Relaxed structures from a DFT study of CH3N(CH3)CH2C(CH3)O adsorbed on Ni-terminated δ-Ni2Si(100) (axes b < a < c)

They can include metastable forms and reference structures, such as a clean host or a free molecule. Learned potentials proposed many of the starting structures, and made any amorphous part.

A slab (C5H11NNi48OSi24), relaxed in rev-vdW-DF2 with the first 32 atoms held:
90
Lattice="10.2355 0 0 -0.551 10.2207 0 0 0 25" pbc="T T F"
Ni 0.311 1.679 6
Ni 7.85 4.234 6
Ni 5.154 6.789 6
Ni 2.457 9.344 6
Ni 4.737 0.949 6.646
Ni 2.041 3.504 6.646
Ni 9.58 6.059 6.646
Ni 6.883 8.614 6.646
Si 9.008 0.055 6.872
Si 6.311 2.61 6.872
Si 3.615 5.165 6.872
Si 0.918 7.72 6.872
Si 2.542 1.332 7.232
Si -0.155 3.887 7.232
Si 7.384 6.443 7.232
Si 4.687 8.998 7.232
Ni 8.507 2.226 7.459
Ni 5.81 4.782 7.459
Ni 3.114 7.337 7.459
Ni 0.417 9.892 7.459
Ni 6.777 0.401 8.104
Ni 4.081 2.956 8.104
Ni 1.384 5.511 8.104
Ni 8.923 8.067 8.104
Ni 0.762 2.154 8.508
Ni 8.3 4.709 8.508
Ni 5.604 7.264 8.508
Ni 2.907 9.819 8.508
Ni 9.268 0.329 9.154
Ni 6.571 2.884 9.154
Ni 3.874 5.439 9.154
Ni 1.178 7.994 9.154
Si 4.994 1.22 9.284
Si 2.293 3.785 9.341
Si 7.151 8.881 9.339
Si 9.839 6.332 9.351
Si 8.734 2.464 9.782
Si 6.034 5.022 9.779
Si 3.338 7.574 9.791
Si 0.645 10.129 9.788
Ni 2.774 1.583 9.896
Ni 0.079 4.137 9.933
Ni 7.619 6.688 9.937
Ni 4.928 9.243 9.882
Ni 1.802 5.959 10.536
Ni 9.346 8.508 10.538
Ni 7.198 0.814 10.597
Ni 4.467 3.397 10.576
Ni 0.356 1.721 11.036
Ni 7.897 4.285 11.04
Ni 5.197 6.839 11.035
Ni 2.486 9.371 11.064
Ni 4.722 0.91 11.492
Ni 2.037 3.47 11.578
Ni 9.568 6.05 11.585
Ni 6.844 8.616 11.58
Si 6.264 2.567 12.05
Si 2.543 1.313 12.201
Ni 8.499 2.212 12.207
Ni 5.796 4.777 12.2
Ni 3.099 7.29 12.234
Si 4.662 8.982 12.183
Ni 0.387 9.873 12.231
Si 8.381 10.209 12.207
Si -0.156 3.877 12.261
Si 3.554 5.065 12.252
Si 7.373 6.447 12.27
Si 0.862 7.655 12.307
Ni 1.359 5.469 12.896
Ni 8.888 8.047 12.895
Ni 6.72 0.464 13.038
Ni 4.124 2.857 12.969
O 6.256 0.084 14.865
H 4.007 0.451 14.967
C 6.729 1.285 14.966
N 4.407 2.541 14.963
H 6.324 3.4 15.011
H 8.607 2.397 15.117
H 8.768 0.617 15.216
H 2.593 1.511 15.286
H 2.791 3.856 15.347
H 4.396 4.639 15.316
C 5.842 2.473 15.357
C 3.663 1.357 15.473
C 8.143 1.474 15.495
C 3.845 3.746 15.635
H 5.876 2.482 16.471
H 3.833 1.25 16.561
H 8.107 1.534 16.6
H 3.918 3.637 16.734

A slab (C5H11NNi48OSi24), relaxed in rev-vdW-DF2 with the first 32 atoms held:
90
Lattice="10.2355 0 0 -0.551 10.2207 0 0 0 25" pbc="T T F"
Ni 0.311 1.679 6
Ni 7.85 4.234 6
Ni 5.154 6.789 6
Ni 2.457 9.344 6
Ni 4.737 0.949 6.646
Ni 2.041 3.504 6.646
Ni 9.58 6.059 6.646
Ni 6.883 8.614 6.646
Si 9.008 0.055 6.872
Si 6.311 2.61 6.872
Si 3.615 5.165 6.872
Si 0.918 7.72 6.872
Si 2.542 1.332 7.232
Si -0.155 3.887 7.232
Si 7.384 6.443 7.232
Si 4.687 8.998 7.232
Ni 8.507 2.226 7.459
Ni 5.81 4.782 7.459
Ni 3.114 7.337 7.459
Ni 0.417 9.892 7.459
Ni 6.777 0.401 8.104
Ni 4.081 2.956 8.104
Ni 1.384 5.511 8.104
Ni 8.923 8.067 8.104
Ni 0.762 2.154 8.508
Ni 8.3 4.709 8.508
Ni 5.604 7.264 8.508
Ni 2.907 9.819 8.508
Ni 9.268 0.329 9.154
Ni 6.571 2.884 9.154
Ni 3.874 5.439 9.154
Ni 1.178 7.994 9.154
Si 4.994 1.219 9.265
Si 2.293 3.787 9.347
Si 9.839 6.335 9.348
Si 7.152 8.881 9.343
Si 8.737 2.459 9.786
Si 6.032 5.019 9.787
Si 3.338 7.573 9.79
Si 0.636 10.129 9.793
Ni 2.773 1.584 9.878
Ni 0.077 4.138 9.931
Ni 7.618 6.686 9.93
Ni 4.926 9.244 9.889
Ni 1.802 5.956 10.54
Ni 9.341 8.506 10.537
Ni 7.208 0.803 10.584
Ni 4.464 3.402 10.594
Ni 0.367 1.732 11.037
Ni 7.896 4.275 11.043
Ni 5.195 6.833 11.043
Ni 2.468 9.367 11.066
Ni 4.707 0.933 11.464
Ni 2.042 3.465 11.588
Ni 9.567 6.048 11.578
Ni 6.85 8.605 11.579
Si 6.284 2.557 12.037
Si 2.547 1.296 12.18
Ni 8.513 2.199 12.214
Ni 5.785 4.764 12.214
Ni 3.096 7.295 12.236
Si 4.654 8.995 12.179
Ni 0.357 9.883 12.235
Si -0.153 3.88 12.263
Si 3.545 5.071 12.253
Si 7.371 6.433 12.257
Si 0.858 7.669 12.295
Si 8.338 10.196 12.327
Ni 1.353 5.479 12.896
Ni 8.885 8.029 12.9
Ni 6.646 0.436 12.971
Ni 4.149 2.822 13.033
H 3.658 10.045 14.775
C 3.976 1.96 14.94
O 4.567 3.11 14.887
N 6.188 0.52 14.954
H 1.979 2.769 15.094
H 5.471 8.619 15.07
H 2.029 0.981 15.173
H 6.724 2.56 15.224
C 4.735 0.665 15.254
H 7.117 9.264 15.306
H 8.048 1.374 15.468
C 2.549 1.907 15.463
C 6.054 9.429 15.526
C 6.983 1.58 15.633
H 4.615 0.531 16.354
H 2.579 1.955 16.567
H 5.897 9.426 16.621
H 6.77 1.568 16.72

A slab (C5H11NNi48OSi24), relaxed in rev-vdW-DF2 with the first 32 atoms held:
90
Lattice="10.2355 0 0 -0.551 10.2207 0 0 0 25" pbc="T T F"
Ni 0.311 1.679 6
Ni 7.85 4.234 6
Ni 5.154 6.789 6
Ni 2.457 9.344 6
Ni 4.737 0.949 6.646
Ni 2.041 3.504 6.646
Ni 9.58 6.059 6.646
Ni 6.883 8.614 6.646
Si 9.008 0.055 6.872
Si 6.311 2.61 6.872
Si 3.615 5.165 6.872
Si 0.918 7.72 6.872
Si 2.542 1.332 7.232
Si -0.155 3.887 7.232
Si 7.384 6.443 7.232
Si 4.687 8.998 7.232
Ni 8.507 2.226 7.459
Ni 5.81 4.782 7.459
Ni 3.114 7.337 7.459
Ni 0.417 9.892 7.459
Ni 6.777 0.401 8.104
Ni 4.081 2.956 8.104
Ni 1.384 5.511 8.104
Ni 8.923 8.067 8.104
Ni 0.762 2.154 8.508
Ni 8.3 4.709 8.508
Ni 5.604 7.264 8.508
Ni 2.907 9.819 8.508
Ni 9.268 0.329 9.154
Ni 6.571 2.884 9.154
Ni 3.874 5.439 9.154
Ni 1.178 7.994 9.154
Si 5.002 1.215 9.33
Si 2.301 3.776 9.298
Si 9.833 6.343 9.335
Si 7.144 8.888 9.35
Si 8.734 2.464 9.789
Si 6.032 5.017 9.783
Si 3.334 7.573 9.788
Si 0.642 10.129 9.792
Ni 2.779 1.577 9.902
Ni 0.081 4.143 9.88
Ni 7.615 6.691 9.931
Ni 4.923 9.239 9.927
Ni 7.201 0.84 10.53
Ni 9.343 8.515 10.541
Ni 4.493 3.369 10.592
Ni 1.778 5.95 10.584
Ni 7.892 4.278 11.034
Ni 5.197 6.836 11.039
Ni 2.496 9.386 11.045
Ni 0.34 1.71 11.056
Ni 2.013 3.478 11.514
Ni 4.713 0.928 11.559
Ni 9.567 6.046 11.568
Ni 6.872 8.599 11.582
Si 3.563 5.097 12.118
Si 2.531 1.327 12.212
Ni 8.467 2.201 12.231
Si 6.227 2.541 12.231
Si -0.187 3.876 12.162
Ni 5.801 4.764 12.208
Ni 3.093 7.314 12.214
Ni 0.4 9.861 12.238
Si 7.379 6.434 12.264
Si 0.854 7.64 12.294
Si 4.676 8.986 12.257
Si 8.399 10.21 12.313
Ni 6.742 0.37 12.886
Ni 8.893 8.03 12.909
Ni 4.022 2.946 12.998
Ni 1.36 5.439 12.969
H 9.996 2.655 14.762
O 1.814 4.799 14.792
H 4.323 0.785 15.068
H 5.779 1.812 15.146
N 3.95 2.878 15.074
H 2.213 1.706 15.23
C 1.53 3.706 15.306
H 5.609 4.161 15.303
H 4.027 4.985 15.352
C 4.747 1.699 15.505
C 2.588 2.673 15.615
C 0.124 3.293 15.597
C 4.576 4.093 15.665
H 9.705 4.173 15.655
H 0.057 2.689 16.514
H 4.747 1.622 16.61
H 2.64 2.566 16.723
H 4.575 4.015 16.771

A slab (C5H11NNi48OSi24), relaxed in rev-vdW-DF2 with the first 32 atoms held:
90
Lattice="10.2355 0 0 -0.551 10.2207 0 0 0 25" pbc="T T F"
Ni 0.311 1.679 6
Ni 7.85 4.234 6
Ni 5.154 6.789 6
Ni 2.457 9.344 6
Ni 4.737 0.949 6.646
Ni 2.041 3.504 6.646
Ni 9.58 6.059 6.646
Ni 6.883 8.614 6.646
Si 9.008 0.055 6.872
Si 6.311 2.61 6.872
Si 3.615 5.165 6.872
Si 0.918 7.72 6.872
Si 2.542 1.332 7.232
Si -0.155 3.887 7.232
Si 7.384 6.443 7.232
Si 4.687 8.998 7.232
Ni 8.507 2.226 7.459
Ni 5.81 4.782 7.459
Ni 3.114 7.337 7.459
Ni 0.417 9.892 7.459
Ni 6.777 0.401 8.104
Ni 4.081 2.956 8.104
Ni 1.384 5.511 8.104
Ni 8.923 8.067 8.104
Ni 0.762 2.154 8.508
Ni 8.3 4.709 8.508
Ni 5.604 7.264 8.508
Ni 2.907 9.819 8.508
Ni 9.268 0.329 9.154
Ni 6.571 2.884 9.154
Ni 3.874 5.439 9.154
Ni 1.178 7.994 9.154
Si 4.997 1.217 9.296
Si 2.291 3.784 9.331
Si 7.149 8.882 9.343
Si 9.837 6.335 9.352
Si 8.736 2.464 9.775
Si 6.031 5.02 9.784
Si 3.34 7.575 9.79
Si 0.644 10.129 9.79
Ni 2.777 1.584 9.891
Ni 0.075 4.138 9.932
Ni 7.618 6.689 9.936
Ni 4.925 9.24 9.906
Ni 1.8 5.96 10.532
Ni 9.346 8.51 10.539
Ni 7.199 0.815 10.575
Ni 4.465 3.399 10.59
Ni 0.362 1.723 11.036
Ni 7.891 4.289 11.033
Ni 5.196 6.832 11.04
Ni 2.49 9.375 11.058
Ni 4.716 0.915 11.512
Ni 2.027 3.482 11.563
Ni 9.564 6.05 11.585
Ni 6.858 8.601 11.579
Si 6.251 2.563 12.05
Si 2.54 1.32 12.192
Ni 8.497 2.213 12.18
Ni 5.796 4.77 12.226
Si 3.556 5.075 12.245
Ni 3.094 7.297 12.229
Si 4.674 8.982 12.226
Ni 0.386 9.874 12.229
Si -0.159 3.88 12.262
Si 7.372 6.439 12.273
Si 0.858 7.661 12.306
Si 8.381 10.207 12.266
Ni 1.356 5.477 12.888
Ni 8.888 8.039 12.905
Ni 6.731 0.395 12.971
Ni 4.082 2.884 12.994
O 6.27 0.996 14.791
H 8.194 3.117 14.794
H 4.072 0.582 15.093
N 3.987 2.711 15.07
H 2.065 3.596 15.082
H 2.432 1.285 15.155
H 3.412 4.746 15.29
C 6.448 2.08 15.367
H 5.596 4.019 15.412
C 3.465 1.388 15.511
C 3.042 3.748 15.559
C 7.816 2.586 15.693
C 5.295 2.997 15.703
H 8.498 1.747 15.884
H 7.815 3.298 16.53
H 3.474 1.331 16.617
H 2.935 3.677 16.66
H 5.181 3.003 16.813

A slab (C5H11NNi48OSi24), relaxed in rev-vdW-DF2 with the first 32 atoms held:
90
Lattice="10.2355 0 0 -0.551 10.2207 0 0 0 25" pbc="T T F"
Ni 0.311 1.679 6
Ni 7.85 4.234 6
Ni 5.154 6.789 6
Ni 2.457 9.344 6
Ni 4.737 0.949 6.646
Ni 2.041 3.504 6.646
Ni 9.58 6.059 6.646
Ni 6.883 8.614 6.646
Si 9.008 0.055 6.872
Si 6.311 2.61 6.872
Si 3.615 5.165 6.872
Si 0.918 7.72 6.872
Si 2.542 1.332 7.232
Si -0.155 3.887 7.232
Si 7.384 6.443 7.232
Si 4.687 8.998 7.232
Ni 8.507 2.226 7.459
Ni 5.81 4.782 7.459
Ni 3.114 7.337 7.459
Ni 0.417 9.892 7.459
Ni 6.777 0.401 8.104
Ni 4.081 2.956 8.104
Ni 1.384 5.511 8.104
Ni 8.923 8.067 8.104
Ni 0.762 2.154 8.508
Ni 8.3 4.709 8.508
Ni 5.604 7.264 8.508
Ni 2.907 9.819 8.508
Ni 9.268 0.329 9.154
Ni 6.571 2.884 9.154
Ni 3.874 5.439 9.154
Ni 1.178 7.994 9.154
Si 4.989 1.23 9.331
Si 2.299 3.777 9.349
Si 9.846 6.327 9.337
Si 7.144 8.887 9.297
Si 8.729 2.463 9.783
Si 6.036 5.018 9.79
Si 3.341 7.573 9.787
Si 0.64 10.126 9.78
Ni 2.771 1.58 9.929
Ni 0.078 4.133 9.935
Ni 7.623 6.687 9.891
Ni 4.923 9.248 9.891
Ni 4.497 3.405 10.534
Ni 1.81 5.949 10.538
Ni 7.165 0.837 10.58
Ni 9.336 8.48 10.604
Ni 0.356 1.728 11.041
Ni 7.896 4.283 11.042
Ni 2.505 9.383 11.037
Ni 5.187 6.818 11.055
Ni 6.865 8.58 11.511
Ni 4.722 0.924 11.56
Ni 2.025 3.491 11.583
Ni 9.55 6.058 11.575
Si 8.389 10.219 12.117
Ni 8.488 2.215 12.2
Ni 5.79 4.738 12.234
Si 7.362 6.424 12.194
Ni 3.089 7.313 12.232
Si 0.851 7.654 12.215
Si 4.685 8.981 12.187
Ni 0.407 9.876 12.187
Si 2.537 1.323 12.259
Si 6.244 2.517 12.258
Si -0.169 3.886 12.267
Si 3.554 5.096 12.304
Ni 4.052 2.913 12.897
Ni 1.351 5.485 12.898
Ni 6.774 0.334 12.973
Ni 8.852 8.074 13.036
H 10.064 0.605 14.91
O 8.873 7.609 14.899
H 6.511 8.19 14.931
N 6.833 0.054 14.982
C 8.527 8.858 14.959
H 4.479 9.145 15.067
H 4.821 0.693 15.178
H 8.326 1.558 15.233
H 0.333 9.428 15.233
C 7.054 9.049 15.347
C 9.574 9.855 15.417
H 6.656 2.096 15.475
C 4.897 10.068 15.49
C 7.358 1.272 15.652
H 7.029 8.957 16.457
H 9.456 10.027 16.504
H 4.905 9.994 16.594
H 7.452 1.098 16.741
